Relaxed structures from a DFT study of interstitial O at the prismatic ⟨a⟩ edge dislocation in Ru (P63/mmc)

They can include metastable forms and reference structures, such as a clean host or a free molecule. Learned potentials proposed many of the starting structures, and made any amorphous part.

The defect in the dipole's cell (ORu648), relaxed in PBEsol with the first 424 atoms held:
649
Lattice="36.5623 0 0 1.2785 27.9945 0 0 0 8.4954" pbc="T T T"
Ru 16.396 1.511 0.001
Ru 13.59 1.647 0.001
Ru 35.95 1.571 0.001
Ru 2.203 1.706 0.001
Ru 5.069 1.844 0.001
Ru 10.767 1.772 0.001
Ru 7.897 1.909 0.001
Ru 17.89 3.741 0.001
Ru 31.65 3.666 0.001
Ru 34.426 3.784 0.001
Ru 0.657 3.914 0.001
Ru 15.121 3.865 0.001
Ru 12.313 3.998 0.001
Ru 3.474 4.056 0.001
Ru 9.509 4.143 0.001
Ru 6.395 4.243 0.001
Ru 22.066 5.915 0.001
Ru 24.777 5.869 0.001
Ru 27.488 5.876 0.001
Ru 30.207 5.932 0.001
Ru 19.352 6 0.001
Ru 32.933 6.026 0.001
Ru 16.627 6.112 0.001
Ru 35.669 6.143 0.001
Ru 13.882 6.231 0.001
Ru 1.887 6.271 0.001
Ru 4.671 6.44 0
Ru 8.126 6.424 0.002
Ru 11.076 6.373 0.001
Ru 23.445 8.224 0.001
Ru 26.122 8.202 0.002
Ru 28.802 8.229 0.001
Ru 20.774 8.295 0.001
Ru 31.477 8.304 0.001
Ru 18.115 8.397 0.001
Ru 34.137 8.417 0.001
Ru 15.479 8.521 0.001
Ru 36.764 8.554 0.001
Ru 2.775 8.739 0.001
Ru 12.884 8.674 0.001
Ru 5.314 8.927 0
Ru 10.343 8.872 0.001
Ru 7.816 8.973 0
Ru 24.787 10.545 0.002
Ru 27.44 10.544 0.001
Ru 22.142 10.601 0.001
Ru 30.089 10.6 0.002
Ru 19.509 10.702 0.001
Ru 32.725 10.705 0.001
Ru 16.89 10.828 0.001
Ru 35.343 10.842 0.001
Ru 1.378 11.002 0.001
Ru 14.286 10.968 0.001
Ru 11.699 11.111 0
Ru 3.963 11.15 0
Ru 9.12 11.232 0
Ru 6.54 11.268 0
Ru 20.863 13.015 0.002
Ru 31.356 13.002 0.001
Ru 18.256 13.143 0.001
Ru 33.964 13.14 0.001
Ru 15.657 13.281 0.001
Ru 36.562 13.297 0.001
Ru 2.6 13.446 0.001
Ru 13.059 13.422 0.001
Ru 10.453 13.534 0
Ru 5.211 13.555 0
Ru 7.834 13.588 0
Ru 17.01 15.596 0.001
Ru 35.2 15.591 0.001
Ru 1.245 15.732 0.001
Ru 14.404 15.726 0.001
Ru 3.868 15.844 0.001
Ru 11.784 15.834 0.001
Ru 6.508 15.903 0
Ru 9.151 15.898 0
Ru 15.769 18.034 0.001
Ru 36.43 18.025 0.001
Ru 2.503 18.141 0.001
Ru 13.133 18.141 0.001
Ru 5.159 18.216 0.001
Ru 7.822 18.243 0
Ru 10.483 18.217 0.001
Ru 1.092 20.422 0.001
Ru 14.523 20.439 0.001
Ru 3.776 20.514 0.001
Ru 11.845 20.524 0.001
Ru 6.469 20.566 0.001
Ru 9.158 20.57 0.001
Ru 2.343 22.786 0.001
Ru 13.249 22.813 0.001
Ru 5.077 22.868 0.001
Ru 7.804 22.904 0.001
Ru 10.526 22.884 0.001
Ru 37.432 25.022 0.001
Ru 3.651 25.136 0.001
Ru 14.694 25.067 0.001
Ru 6.417 25.216 0.001
Ru 9.171 25.229 0.001
Ru 11.925 25.176 0.001
Ru 16.175 27.292 0.001
Ru 2.173 27.36 0.001
Ru 13.38 27.418 0.001
Ru 4.981 27.483 0.001
Ru 10.567 27.534 0.001
Ru 7.786 27.562 0.001
Ru 14.957 0.839 2.125
Ru 34.579 0.771 2.125
Ru 0.827 0.902 2.125
Ru 3.659 1.037 2.125
Ru 12.157 0.965 2.125
Ru 6.496 1.134 2.125
Ru 9.307 1.102 2.125
Ru 16.472 3.05 2.125
Ru 33.07 2.978 2.125
Ru 35.86 3.106 2.125
Ru 2.108 3.243 2.125
Ru 13.678 3.187 2.125
Ru 10.872 3.315 2.124
Ru 4.968 3.399 2.125
Ru 7.934 3.515 2.124
Ru 28.861 5.13 2.125
Ru 20.689 5.183 2.125
Ru 31.595 5.213 2.125
Ru 17.957 5.288 2.125
Ru 34.339 5.323 2.125
Ru 0.541 5.446 2.125
Ru 15.217 5.404 2.125
Ru 12.43 5.527 2.125
Ru 3.346 5.568 2.125
Ru 6.318 5.638 2.125
Ru 9.603 5.611 2.124
Ru 24.779 7.427 2.125
Ru 27.469 7.432 2.125
Ru 22.092 7.472 2.125
Ru 30.161 7.484 2.125
Ru 19.414 7.556 2.125
Ru 32.845 7.577 2.125
Ru 16.748 7.666 2.125
Ru 35.508 7.695 2.125
Ru 1.57 7.84 2.125
Ru 14.112 7.795 2.125
Ru 4.108 8.04 2.125
Ru 6.596 8.019 2.122
Ru 11.534 7.96 2.124
Ru 9.025 8.075 2.125
Ru 23.453 9.779 2.125
Ru 26.115 9.755 2.125
Ru 28.778 9.782 2.125
Ru 20.803 9.855 2.125
Ru 31.433 9.858 2.125
Ru 18.169 9.961 2.125
Ru 34.069 9.974 2.125
Ru 15.552 10.085 2.125
Ru 36.681 10.11 2.125
Ru 12.957 10.219 2.124
Ru 2.706 10.267 2.124
Ru 5.28 10.43 2.124
Ru 10.38 10.374 2.124
Ru 7.823 10.495 2.124
Ru 24.786 12.099 2.125
Ru 22.152 12.162 2.125
Ru 30.068 12.155 2.125
Ru 19.533 12.269 2.125
Ru 32.691 12.267 2.125
Ru 16.926 12.399 2.125
Ru 35.298 12.409 2.125
Ru 14.328 12.541 2.125
Ru 1.331 12.571 2.125
Ru 3.927 12.704 2.124
Ru 11.735 12.678 2.124
Ru 6.529 12.803 2.124
Ru 9.135 12.777 2.124
Ru 18.28 14.714 2.125
Ru 33.936 14.703 2.125
Ru 15.679 14.852 2.125
Ru 36.534 14.86 2.125
Ru 2.579 14.997 2.124
Ru 13.073 14.981 2.124
Ru 5.198 15.096 2.124
Ru 7.83 15.126 2.124
Ru 10.457 15.081 2.124
Ru 17.046 17.167 2.125
Ru 1.212 17.295 2.125
Ru 14.427 17.294 2.125
Ru 3.847 17.399 2.124
Ru 11.796 17.395 2.124
Ru 6.497 17.454 2.124
Ru 9.149 17.451 2.124
Ru 15.822 19.598 2.125
Ru 2.46 19.695 2.125
Ru 13.163 19.7 2.124
Ru 5.136 19.769 2.124
Ru 7.815 19.795 2.124
Ru 10.493 19.772 2.124
Ru 1.005 21.973 2.125
Ru 14.585 21.995 2.125
Ru 3.73 22.066 2.125
Ru 6.45 22.121 2.124
Ru 9.16 22.127 2.124
Ru 11.872 22.081 2.124
Ru 2.289 24.333 2.125
Ru 5.052 24.422 2.124
Ru 10.537 24.442 2.125
Ru 13.284 24.367 2.125
Ru 7.796 24.463 2.124
Ru 14.748 26.611 2.125
Ru 37.363 26.559 2.125
Ru 3.606 26.682 2.125
Ru 11.949 26.733 2.125
Ru 6.4 26.777 2.125
Ru 9.174 26.795 2.124
Ru 16.396 1.511 4.249
Ru 13.59 1.647 4.249
Ru 35.95 1.571 4.249
Ru 2.203 1.706 4.249
Ru 5.069 1.844 4.248
Ru 10.767 1.772 4.249
Ru 7.897 1.909 4.248
Ru 17.89 3.741 4.249
Ru 31.65 3.666 4.249
Ru 34.426 3.784 4.249
Ru 0.657 3.914 4.249
Ru 15.121 3.864 4.249
Ru 12.313 3.998 4.249
Ru 3.474 4.056 4.248
Ru 9.509 4.143 4.249
Ru 6.395 4.243 4.249
Ru 22.066 5.915 4.249
Ru 24.777 5.869 4.249
Ru 27.488 5.876 4.249
Ru 30.207 5.932 4.249
Ru 19.352 6 4.249
Ru 32.933 6.026 4.249
Ru 16.627 6.112 4.249
Ru 35.669 6.143 4.249
Ru 13.882 6.231 4.248
Ru 1.887 6.271 4.248
Ru 4.671 6.439 4.248
Ru 8.126 6.424 4.25
Ru 11.076 6.373 4.249
Ru 23.445 8.224 4.249
Ru 26.122 8.202 4.249
Ru 28.802 8.229 4.249
Ru 20.774 8.295 4.249
Ru 31.477 8.304 4.249
Ru 18.115 8.397 4.249
Ru 34.137 8.417 4.249
Ru 15.479 8.521 4.249
Ru 36.764 8.554 4.249
Ru 2.775 8.739 4.248
Ru 12.884 8.674 4.248
Ru 5.314 8.927 4.248
Ru 10.343 8.872 4.249
Ru 7.816 8.973 4.247
Ru 24.787 10.545 4.249
Ru 27.44 10.544 4.249
Ru 22.142 10.601 4.249
Ru 30.089 10.6 4.249
Ru 19.509 10.702 4.249
Ru 32.725 10.705 4.249
Ru 16.89 10.828 4.249
Ru 35.343 10.842 4.249
Ru 1.378 11.002 4.248
Ru 14.286 10.968 4.249
Ru 11.699 11.111 4.248
Ru 3.963 11.15 4.248
Ru 9.12 11.232 4.248
Ru 6.54 11.268 4.248
Ru 20.863 13.015 4.249
Ru 31.356 13.002 4.249
Ru 18.256 13.143 4.249
Ru 33.964 13.14 4.249
Ru 15.657 13.281 4.249
Ru 36.562 13.297 4.249
Ru 2.6 13.446 4.248
Ru 13.059 13.422 4.248
Ru 10.453 13.534 4.248
Ru 5.211 13.555 4.248
Ru 7.834 13.588 4.248
Ru 17.01 15.596 4.249
Ru 35.2 15.591 4.249
Ru 1.245 15.732 4.248
Ru 14.404 15.726 4.248
Ru 3.868 15.844 4.248
Ru 11.784 15.834 4.248
Ru 6.508 15.903 4.248
Ru 9.151 15.898 4.248
Ru 15.769 18.034 4.249
Ru 36.43 18.025 4.249
Ru 2.503 18.141 4.248
Ru 13.133 18.141 4.248
Ru 5.159 18.216 4.248
Ru 7.822 18.243 4.248
Ru 10.483 18.217 4.248
Ru 1.092 20.422 4.249
Ru 14.523 20.439 4.248
Ru 3.776 20.514 4.248
Ru 11.845 20.524 4.248
Ru 6.469 20.566 4.248
Ru 9.158 20.57 4.248
Ru 2.343 22.786 4.249
Ru 13.249 22.813 4.248
Ru 5.077 22.868 4.248
Ru 7.804 22.904 4.248
Ru 10.526 22.884 4.248
Ru 37.432 25.022 4.249
Ru 3.651 25.136 4.249
Ru 14.694 25.067 4.249
Ru 6.417 25.216 4.248
Ru 9.171 25.229 4.248
Ru 11.925 25.176 4.248
Ru 16.175 27.292 4.249
Ru 2.173 27.36 4.249
Ru 13.38 27.418 4.249
Ru 4.981 27.483 4.249
Ru 10.567 27.534 4.248
Ru 7.786 27.562 4.248
Ru 14.957 0.839 6.372
Ru 34.579 0.771 6.373
Ru 0.827 0.902 6.372
Ru 3.659 1.037 6.372
Ru 12.157 0.965 6.373
Ru 6.496 1.134 6.372
Ru 9.307 1.102 6.372
Ru 16.472 3.05 6.373
Ru 33.07 2.978 6.373
Ru 35.86 3.106 6.372
Ru 2.108 3.243 6.372
Ru 13.678 3.187 6.373
Ru 10.872 3.315 6.372
Ru 4.968 3.399 6.372
Ru 7.934 3.515 6.372
Ru 28.861 5.13 6.373
Ru 20.689 5.183 6.373
Ru 31.595 5.213 6.373
Ru 17.957 5.288 6.373
Ru 34.339 5.323 6.372
Ru 0.541 5.446 6.372
Ru 15.217 5.404 6.373
Ru 12.43 5.527 6.373
Ru 3.346 5.568 6.373
Ru 6.318 5.638 6.373
Ru 9.602 5.611 6.372
Ru 24.779 7.427 6.373
Ru 27.469 7.432 6.373
Ru 22.092 7.472 6.373
Ru 30.161 7.484 6.373
Ru 19.414 7.556 6.373
Ru 32.845 7.577 6.372
Ru 16.748 7.666 6.373
Ru 35.508 7.695 6.373
Ru 1.57 7.84 6.373
Ru 14.112 7.795 6.372
Ru 4.108 8.04 6.372
Ru 6.596 8.019 6.37
Ru 11.534 7.96 6.372
Ru 9.025 8.075 6.372
Ru 23.453 9.779 6.373
Ru 26.115 9.755 6.373
Ru 28.778 9.782 6.373
Ru 20.803 9.855 6.373
Ru 31.433 9.858 6.373
Ru 18.169 9.961 6.373
Ru 34.069 9.974 6.373
Ru 15.552 10.085 6.372
Ru 36.681 10.11 6.372
Ru 12.957 10.219 6.372
Ru 2.706 10.267 6.372
Ru 5.28 10.43 6.371
Ru 10.38 10.374 6.372
Ru 7.823 10.495 6.371
Ru 24.786 12.099 6.373
Ru 22.152 12.162 6.373
Ru 30.068 12.155 6.373
Ru 19.533 12.269 6.373
Ru 32.691 12.267 6.373
Ru 16.926 12.399 6.372
Ru 35.298 12.409 6.372
Ru 14.328 12.541 6.372
Ru 1.331 12.571 6.372
Ru 3.927 12.704 6.372
Ru 11.735 12.678 6.372
Ru 6.529 12.803 6.371
Ru 9.135 12.777 6.371
Ru 18.28 14.714 6.372
Ru 33.936 14.703 6.373
Ru 15.679 14.852 6.372
Ru 36.534 14.86 6.372
Ru 2.579 14.997 6.372
Ru 13.073 14.981 6.372
Ru 5.198 15.096 6.371
Ru 7.83 15.126 6.372
Ru 10.457 15.081 6.371
Ru 17.046 17.167 6.372
Ru 1.212 17.295 6.372
Ru 14.427 17.294 6.372
Ru 3.847 17.399 6.372
Ru 11.796 17.395 6.372
Ru 6.497 17.454 6.372
Ru 9.149 17.451 6.372
Ru 15.822 19.598 6.372
Ru 2.46 19.695 6.372
Ru 13.163 19.7 6.372
Ru 5.136 19.769 6.372
Ru 7.815 19.795 6.372
Ru 10.493 19.772 6.372
Ru 1.005 21.973 6.372
Ru 14.585 21.995 6.372
Ru 3.73 22.066 6.372
Ru 6.45 22.121 6.372
Ru 9.16 22.127 6.372
Ru 11.872 22.081 6.372
Ru 2.289 24.333 6.372
Ru 5.052 24.422 6.372
Ru 10.537 24.442 6.372
Ru 13.284 24.367 6.372
Ru 7.796 24.463 6.372
Ru 14.748 26.611 6.372
Ru 37.363 26.559 6.372
Ru 3.606 26.682 6.372
Ru 11.949 26.733 6.372
Ru 6.4 26.777 6.372
Ru 9.174 26.795 6.372
Ru 24.767 1.176 0
Ru 30.342 1.324 0.001
Ru 19.184 1.391 0.001
Ru 33.144 1.446 0.001
Ru 23.404 3.541 0
Ru 26.14 3.521 0
Ru 20.66 3.625 0.001
Ru 28.881 3.57 0.001
Ru 23.478 12.914 0.002
Ru 26.106 12.871 0.002
Ru 28.739 12.901 0.003
Ru 24.797 15.219 0.003
Ru 27.41 15.196 0.005
Ru 22.199 15.318 0.002
Ru 30.011 15.298 0.004
Ru 32.603 15.434 0.003
Ru 19.608 15.456 0.001
Ru 26.104 17.478 0.005
Ru 28.656 17.594 0.007
Ru 31.236 17.724 0.005
Ru 20.971 17.767 -0.001
Ru 18.38 17.907 0.001
Ru 33.82 17.885 0.002
Ru 24.903 19.887 0.02
Ru 27.307 19.91 0.018
Ru 29.823 20.008 0.007
Ru 22.388 20.059 0.002
Ru 32.383 20.164 0.002
Ru 17.18 20.327 0.001
Ru 35.002 20.302 0.002
Ru 28.115 22.126 0.044
Ru 24.073 22.321 0.031
Ru 30.741 22.435 0.002
Ru 21.422 22.473 0.001
Ru 18.675 22.592 0.002
Ru 33.473 22.554 0.002
Ru 15.964 22.709 0.002
Ru 36.182 22.678 0.002
Ru 29.132 24.631 0.024
Ru 22.998 24.701 0.006
Ru 20.214 24.82 0.001
Ru 34.676 24.905 0.002
Ru 17.446 24.951 0.001
Ru 21.754 27.037 0.001
Ru 33.135 27.109 0
Ru 18.965 27.167 0.001
Ru 35.935 27.237 0.001
Ru 23.381 0.431 2.12
Ru 26.145 0.393 2.12
Ru 28.968 0.514 2.124
Ru 20.549 0.58 2.122
Ru 31.773 0.647 2.124
Ru 17.758 0.71 2.124
Ru 24.769 2.749 2.123
Ru 22.02 2.807 2.125
Ru 27.516 2.766 2.123
Ru 19.246 2.931 2.125
Ru 30.287 2.864 2.125
Ru 23.414 5.105 2.124
Ru 26.134 5.085 2.125
Ru 27.43 12.095 2.126
Ru 26.102 14.412 2.126
Ru 28.728 14.445 2.127
Ru 23.481 14.46 2.127
Ru 20.876 14.574 2.126
Ru 31.336 14.556 2.128
Ru 27.398 16.726 2.131
Ru 24.808 16.764 2.129
Ru 22.232 16.885 2.126
Ru 29.971 16.861 2.126
Ru 19.645 17.024 2.126
Ru 32.562 16.993 2.128
Ru 35.159 17.154 2.126
Ru 26.12 19.011 2.126
Ru 23.583 19.134 2.124
Ru 28.615 19.1 2.143
Ru 21.042 19.324 2.126
Ru 31.162 19.278 2.123
Ru 33.741 19.443 2.127
Ru 18.449 19.471 2.124
Ru 36.366 19.578 2.125
Ru 22.718 21.605 2.13
Ru 32.146 21.729 2.128
Ru 19.996 21.764 2.123
Ru 17.283 21.88 2.125
Ru 34.874 21.851 2.128
Ru 27.654 23.707 2.107
Ru 24.328 23.842 2.139
Ru 21.571 24.012 2.125
Ru 30.535 23.955 2.134
Ru 18.785 24.135 2.124
Ru 33.327 24.094 2.123
Ru 36.092 24.217 2.125
Ru 16.035 24.256 2.124
Ru 26.038 25.981 2.127
Ru 28.891 26.14 2.118
Ru 23.144 26.223 2.129
Ru 31.771 26.304 2.125
Ru 20.322 26.358 2.122
Ru 34.571 26.439 2.124
Ru 17.531 26.49 2.125
Ru 29.492 21.526 2.154
Ru 25.669 21.55 2.177
Ru 21.998 1.243 4.247
Ru 24.77 1.174 4.245
Ru 27.535 1.2 4.246
Ru 30.339 1.32 4.247
Ru 19.183 1.391 4.248
Ru 33.144 1.446 4.248
Ru 23.404 3.542 4.248
Ru 26.14 3.521 4.248
Ru 20.659 3.624 4.248
Ru 28.882 3.571 4.248
Ru 23.478 12.914 4.249
Ru 26.106 12.872 4.25
Ru 22.199 15.317 4.25
Ru 19.608 15.455 4.249
Ru 18.381 17.907 4.249
Ru 24.899 19.875 4.233
Ru 22.39 20.054 4.246
Ru 19.808 20.201 4.25
Ru 17.18 20.327 4.249
Ru 35.003 20.3 4.249
Ru 24.136 22.328 4.23
Ru 27.839 22.253 4.209
Ru 30.718 22.433 4.245
Ru 21.416 22.471 4.24
Ru 18.678 22.593 4.247
Ru 33.458 22.556 4.249
Ru 15.964 22.709 4.248
Ru 36.183 22.678 4.248
Ru 29.051 24.61 4.221
Ru 22.98 24.7 4.237
Ru 20.22 24.821 4.248
Ru 31.885 24.773 4.248
Ru 34.67 24.904 4.247
Ru 17.445 24.951 4.248
Ru 24.636 26.845 4.24
Ru 27.435 26.813 4.247
Ru 21.753 27.04 4.246
Ru 30.303 26.96 4.245
Ru 33.135 27.11 4.248
Ru 18.964 27.166 4.248
Ru 35.934 27.236 4.248
Ru 28.739 12.902 4.25
Ru 24.798 15.221 4.252
Ru 27.409 15.193 4.252
Ru 30.01 15.303 4.252
Ru 32.604 15.43 4.25
Ru 26.11 17.484 4.251
Ru 23.548 17.629 4.254
Ru 28.653 17.583 4.256
Ru 31.234 17.732 4.253
Ru 20.973 17.769 4.251
Ru 33.82 17.884 4.25
Ru 27.314 19.992 4.257
Ru 29.839 19.954 4.258
Ru 32.38 20.164 4.25
Ru 26.049 24.346 4.266
Ru 29.518 21.517 6.346
Ru 24.24 23.847 6.336
Ru 26.021 26.025 6.345
Ru 23.381 0.425 6.371
Ru 26.152 0.396 6.373
Ru 28.972 0.518 6.37
Ru 20.548 0.581 6.372
Ru 31.773 0.648 6.372
Ru 17.758 0.711 6.372
Ru 24.769 2.748 6.372
Ru 22.019 2.809 6.371
Ru 27.517 2.767 6.371
Ru 19.246 2.931 6.372
Ru 30.287 2.864 6.371
Ru 23.415 5.105 6.372
Ru 26.134 5.085 6.372
Ru 27.43 12.095 6.374
Ru 26.102 14.413 6.375
Ru 28.727 14.444 6.376
Ru 23.481 14.458 6.373
Ru 20.877 14.576 6.373
Ru 31.336 14.556 6.373
Ru 27.399 16.721 6.377
Ru 24.811 16.767 6.376
Ru 22.23 16.883 6.374
Ru 29.972 16.862 6.381
Ru 19.644 17.026 6.372
Ru 32.563 16.993 6.374
Ru 35.159 17.154 6.373
Ru 26.133 19.001 6.373
Ru 28.614 19.109 6.376
Ru 23.606 19.174 6.372
Ru 21.048 19.324 6.373
Ru 31.163 19.276 6.381
Ru 33.742 19.443 6.374
Ru 18.451 19.472 6.373
Ru 36.366 19.578 6.373
Ru 25.371 21.452 6.377
Ru 22.688 21.625 6.363
Ru 32.154 21.732 6.372
Ru 19.981 21.764 6.372
Ru 17.28 21.881 6.372
Ru 34.876 21.851 6.371
Ru 27.834 23.75 6.363
Ru 21.564 24.017 6.374
Ru 30.529 23.963 6.365
Ru 18.78 24.136 6.372
Ru 33.339 24.094 6.374
Ru 36.09 24.217 6.371
Ru 16.034 24.256 6.372
Ru 28.903 26.126 6.365
Ru 23.138 26.229 6.37
Ru 31.774 26.305 6.367
Ru 20.318 26.36 6.373
Ru 34.573 26.439 6.373
Ru 17.53 26.49 6.372
O 26.514 22.719 7.443
Ru 21.989 1.249 8.494
Ru 27.536 1.198 8.493
Ru 23.545 17.628 8.493
Ru 19.809 20.2 8.494
Ru 25.889 24.418 8.459
Ru 31.881 24.774 8.494
Ru 24.651 26.84 8.493
Ru 27.427 26.783 8.49
Ru 30.308 26.971 8.494
